Relaxed crystal structures

Nb6W5Rh (Immm), relaxed in r2SCAN:
{"group": "Immm", "cell": {"a": 4.563, "b": 6.433, "c": 13.648}, "sites": [["Nb", "4g", 0, 0.2477, 0], ["Nb", "8l", 0, 0.251, 0.3328], ["W", "2b", 0, 0.5, 0.5], ["W", "4i", 0, 0, 0.1664], ["W", "4j", 0.5, 0, 0.3342], ["Rh", "2c", 0.5, 0.5, 0]]}

Nb6Mo5Rh (Immm), relaxed in r2SCAN:
{"group": "Immm", "cell": {"a": 4.536, "b": 6.41, "c": 13.649}, "sites": [["Nb", "4g", 0, 0.2462, 0], ["Nb", "8l", 0, 0.2517, 0.3324], ["Mo", "2b", 0, 0.5, 0.5], ["Mo", "4i", 0, 0, 0.1669], ["Mo", "4j", 0.5, 0, 0.3361], ["Rh", "2c", 0.5, 0.5, 0]]}

V6W5Ir (Immm), relaxed in r2SCAN:
{"group": "Immm", "cell": {"a": 4.327, "b": 6.11, "c": 12.943}, "sites": [["V", "4g", 0, 0.2483, 0], ["V", "8l", 0, 0.2508, 0.3332], ["W", "2b", 0, 0.5, 0.5], ["W", "4i", 0, 0, 0.1667], ["W", "4j", 0.5, 0, 0.3344], ["Ir", "2c", 0.5, 0.5, 0]]}

Nb6Mo5Ir (Immm), relaxed in r2SCAN:
{"group": "Immm", "cell": {"a": 4.539, "b": 6.414, "c": 13.657}, "sites": [["Nb", "4g", 0, 0.2468, 0], ["Nb", "8l", 0, 0.2514, 0.3326], ["Mo", "2b", 0, 0.5, 0.5], ["Mo", "4i", 0, 0, 0.167], ["Mo", "4j", 0.5, 0, 0.3361], ["Ir", "2c", 0.5, 0.5, 0]]}
